Relaxed structures from a DFT study of the fcc Al(111) / L12 Al3Sc(111) junction

They can include metastable forms and reference structures, such as a clean host or a free molecule. Learned potentials proposed many of the starting structures, and made any amorphous part.

The stack (35 Al and 5 Sc atoms), relaxed in r2SCAN under constraints:
40
Lattice="5.7143 0 0 -2.8572 4.9487 0 0 0 35" pbc="T T F"
Al 0 1.65 6.5
Al 2.857 1.65 6.5
Al -1.429 4.124 6.5
Al 1.429 4.124 6.5
Al 1.429 0.825 8.787
Al 4.286 0.825 8.787
Al 0 3.299 8.787
Al 2.857 3.299 8.787
Al -0.002 0.005 11.09
Al 2.858 0.007 11.085
Al 1.434 2.472 11.081
Al 4.282 2.471 11.082
Al 2.866 1.642 13.379
Al 0.005 1.654 13.389
Al -1.415 4.111 13.387
Al 1.426 4.11 13.384
Al 1.44 0.821 15.684
Al 4.287 0.82 15.685
Al 0.003 3.289 15.679
Al 2.863 3.288 15.687
Al -1.409 2.477 18.009
Al 1.425 2.478 18.013
Al 0.009 4.932 18.01
Sc -2.849 4.946 18.128
Sc 2.871 1.647 20.436
Al 0.014 1.652 20.443
Al -1.412 4.12 20.444
Al 1.438 4.119 20.444
Al 1.439 0.819 22.83
Al 4.305 0.82 22.831
Sc 0.015 3.296 22.802
Al 2.872 3.301 22.83
Al -1.412 2.471 25.21
Al 1.446 2.471 25.21
Sc -2.84 4.946 25.21
Al 0.017 4.946 25.21
Al 0.017 1.646 27.579
Sc 2.874 1.646 27.579
Al -1.412 4.121 27.579
Al 1.446 4.121 27.579

The stack (35 Al and 5 Sc atoms), relaxed in r2SCAN under constraints:
40
Lattice="5.7143 0 0 -2.8572 4.9487 0 0 0 35" pbc="T T F"
Al 0 1.65 6.5
Al 2.857 1.65 6.5
Al -1.429 4.124 6.5
Al 1.429 4.124 6.5
Al 1.429 0.825 8.787
Al 4.286 0.825 8.787
Al 0 3.299 8.787
Al 2.857 3.299 8.787
Al -1.428 2.479 11.088
Al 1.428 2.483 11.085
Al 0.007 4.944 11.082
Al 2.85 4.947 11.082
Al 0.007 1.64 13.387
Al 2.857 1.638 13.384
Al -1.425 4.125 13.389
Al 1.436 4.117 13.384
Al 1.43 0.816 15.65
Al 4.29 0.821 15.697
Al 0.001 3.291 15.697
Al 2.864 3.291 15.698
Al 1.432 2.484 18.009
Al 0.019 4.936 18.013
Al 2.846 4.937 18.008
Sc -1.424 2.47 18.154
Sc 1.427 0.819 20.422
Al 4.283 0.815 20.473
Al 0.004 3.296 20.472
Al 2.851 3.295 20.471
Al -0.008 1.646 22.84
Al 2.858 1.646 22.839
Al -1.432 4.113 22.837
Sc 1.425 4.118 22.825
Al 1.422 2.469 25.223
Sc 4.28 2.469 25.223
Al -0.006 4.944 25.223
Al 2.851 4.944 25.223
Sc 1.422 0.82 27.593
Al 4.28 0.82 27.593
Al -0.006 3.294 27.593
Al 2.851 3.294 27.593

The stack (35 Al and 5 Sc atoms), relaxed in r2SCAN under constraints:
40
Lattice="5.7143 0 0 -2.8572 4.9487 0 0 0 35" pbc="T T F"
Al 0 1.65 6.5
Al 2.857 1.65 6.5
Al -1.429 4.124 6.5
Al 1.429 4.124 6.5
Al 1.429 0.825 8.787
Al 4.286 0.825 8.787
Al 0 3.299 8.787
Al 2.857 3.299 8.787
Al 1.427 2.469 11.092
Al 4.286 2.468 11.082
Al 0 4.946 11.08
Al 2.855 4.946 11.076
Al -0.003 1.623 13.393
Al 2.873 1.623 13.394
Al -1.422 4.103 13.356
Al 1.433 4.112 13.396
Al 1.431 0.821 15.682
Al 4.292 0.797 15.692
Al 0.021 3.261 15.681
Al 2.837 3.257 15.681
Al -0.012 1.616 18.031
Al 2.86 1.616 18.034
Al 1.424 4.103 18.035
Sc -1.432 4.093 18.09
Sc 1.419 2.443 20.446
Al 4.276 2.439 20.431
Al -0.006 4.919 20.433
Al 2.846 4.918 20.433
Al 1.418 0.79 22.824
Sc 4.274 0.794 22.794
Al -0.015 3.272 22.825
Al 2.851 3.272 22.824
Al -0.013 1.621 25.203
Al 2.844 1.621 25.203
Sc -1.442 4.095 25.203
Al 1.415 4.095 25.203
Sc 1.415 2.445 27.573
Al 4.272 2.445 27.573
Al -0.013 4.92 27.573
Al 2.844 4.92 27.573

The stack (35 Al and 5 Sc atoms), relaxed in r2SCAN under constraints:
40
Lattice="5.7143 0 0 -2.8572 4.9487 0 0 0 35" pbc="T T F"
Al 0 1.65 6.5
Al 2.857 1.65 6.5
Al -1.429 4.124 6.5
Al 1.429 4.124 6.5
Al 1.429 0.825 8.787
Al 4.286 0.825 8.787
Al 0 3.299 8.787
Al 2.857 3.299 8.787
Al 1.427 2.47 11.076
Al 4.284 2.469 11.086
Al -0.001 4.947 11.082
Al 2.855 4.946 11.083
Al -0.001 1.626 13.391
Al 2.87 1.627 13.394
Al -1.424 4.106 13.363
Al 1.434 4.111 13.394
Al 1.431 0.821 15.689
Al 4.293 0.8 15.667
Al 0.016 3.267 15.691
Al 2.843 3.263 15.692
Al 0.017 1.636 18.027
Al 2.84 1.637 18.034
Al 1.43 4.083 18.033
Sc -1.429 4.101 18.115
Sc 4.291 0.804 20.432
Al 1.434 0.808 20.464
Al 0.007 3.278 20.463
Al 2.858 3.277 20.465
Sc 1.434 2.455 22.819
Al 4.291 2.461 22.832
Al 0 4.926 22.833
Al 2.868 4.926 22.834
Al 0.007 1.63 25.218
Al 2.864 1.63 25.218
Sc -1.421 4.105 25.218
Al 1.436 4.105 25.218
Al 1.436 0.805 27.587
Sc 4.293 0.805 27.587
Al 0.007 3.28 27.587
Al 2.864 3.28 27.587

The stack (35 Al and 5 Sc atoms), relaxed in r2SCAN under constraints:
40
Lattice="5.7143 0 0 -2.8572 4.9487 0 0 0 35" pbc="T T F"
Al 0 1.65 6.5
Al 2.857 1.65 6.5
Al -1.429 4.124 6.5
Al 1.429 4.124 6.5
Al 1.429 0.825 8.787
Al 4.286 0.825 8.787
Al 0 3.299 8.787
Al 2.857 3.299 8.787
Al 1.425 2.47 11.083
Al 4.283 2.467 11.082
Al -0.005 4.941 11.079
Al 2.855 4.943 11.076
Al 0.004 1.622 13.403
Al 2.867 1.624 13.404
Al -1.421 4.095 13.375
Al 1.434 4.103 13.406
Al 1.443 2.44 15.689
Al 4.303 2.425 15.713
Al 0.031 4.929 15.71
Al 2.858 4.927 15.711
Al -0.005 1.608 18.046
Al 1.442 4.116 18.048
Al 2.891 1.607 18.051
Sc -1.413 4.092 18.131
Sc 1.438 2.443 20.445
Al 4.295 2.438 20.479
Al 0.013 4.919 20.479
Al 2.864 4.918 20.478
Al 1.438 0.786 22.848
Sc 4.295 0.792 22.834
Al 0.003 3.27 22.849
Al 2.871 3.269 22.847
Al 0.008 1.616 25.232
Al 2.865 1.616 25.232
Sc -1.421 4.09 25.232
Al 1.436 4.09 25.232
Sc 1.436 2.44 27.601
Al 4.293 2.44 27.601
Al 0.008 4.915 27.601
Al 2.865 4.915 27.601

The stack (34 Al and 5 Sc atoms), relaxed in r2SCAN under constraints:
39
Lattice="5.7143 0 0 -2.8572 4.9487 0 0 0 35" pbc="T T F"
Al 0 1.65 6.5
Al 2.857 1.65 6.5
Al -1.429 4.124 6.5
Al 1.429 4.124 6.5
Al 1.429 0.825 8.787
Al 4.286 0.825 8.787
Al 0 3.299 8.787
Al 2.857 3.299 8.787
Al 1.427 2.471 11.146
Al 4.283 2.474 11.075
Al -0.003 4.941 11.073
Al 2.856 4.94 11.075
Al -0.031 1.617 13.416
Al 2.901 1.616 13.411
Al -1.42 4.11 13.35
Al 1.435 4.154 13.415
Al 1.442 0.835 15.627
Al 0.039 3.271 15.631
Al 2.847 3.271 15.629
Al -0.015 1.614 17.907
Al 2.9 1.616 17.911
Al 1.444 4.138 17.909
Sc -1.412 4.106 17.995
Al -1.417 2.455 20.331
Sc 1.441 2.457 20.337
Al -2.844 4.93 20.33
Al 0.012 4.931 20.331
Al 1.44 0.803 22.718
Sc 4.297 0.808 22.693
Al 0.008 3.285 22.719
Al 2.874 3.285 22.716
Al 0.01 1.634 25.096
Al 2.867 1.634 25.096
Sc -1.419 4.108 25.096
Al 1.439 4.108 25.096
Al -1.419 2.459 27.466
Sc 1.439 2.459 27.466
Al -2.847 4.933 27.466
Al 0.01 4.933 27.466

One of the parted halves (20 Al atoms), relaxed in r2SCAN with the first 8 atoms held:
20
Lattice="5.7143 0 0 -2.8572 4.9487 0 0 0 35" pbc="T T F"
Al 0 1.65 6.5
Al 2.857 1.65 6.5
Al -1.429 4.124 6.5
Al 1.429 4.124 6.5
Al 1.429 0.825 8.787
Al 4.286 0.825 8.787
Al 0 3.299 8.787
Al 2.857 3.299 8.787
Al -1.418 2.459 11.109
Al 1.44 2.459 11.109
Al -2.846 4.934 11.109
Al 0.011 4.933 11.109
Al 0.022 1.62 13.43
Al 2.878 1.62 13.43
Al -1.406 4.094 13.431
Al 1.451 4.095 13.43
Al 1.455 0.788 15.756
Al 4.311 0.788 15.756
Al 0.027 3.263 15.756
Al 2.883 3.262 15.757

One of the parted halves (15 Al and 5 Sc atoms), relaxed in r2SCAN with the first 8 atoms held:
20
Lattice="5.7143 0 0 -2.8572 4.9487 0 0 0 35" pbc="T T F"
Al -1.412 2.471 25.21
Al 1.446 2.471 25.21
Sc -2.84 4.946 25.21
Al 0.017 4.946 25.21
Al 0.017 1.646 27.579
Sc 2.874 1.646 27.579
Al -1.412 4.121 27.579
Al 1.446 4.121 27.579
Al 1.426 2.483 17.95
Al -1.387 2.486 17.952
Al 0.016 4.923 17.954
Sc -2.839 4.947 18.127
Al 0.02 1.672 20.419
Al -1.388 4.109 20.415
Al 1.428 4.11 20.417
Sc 2.878 1.648 20.479
Al 1.443 0.82 22.829
Al 4.308 0.82 22.829
Sc 0.018 3.297 22.817
Al 2.875 3.302 22.829
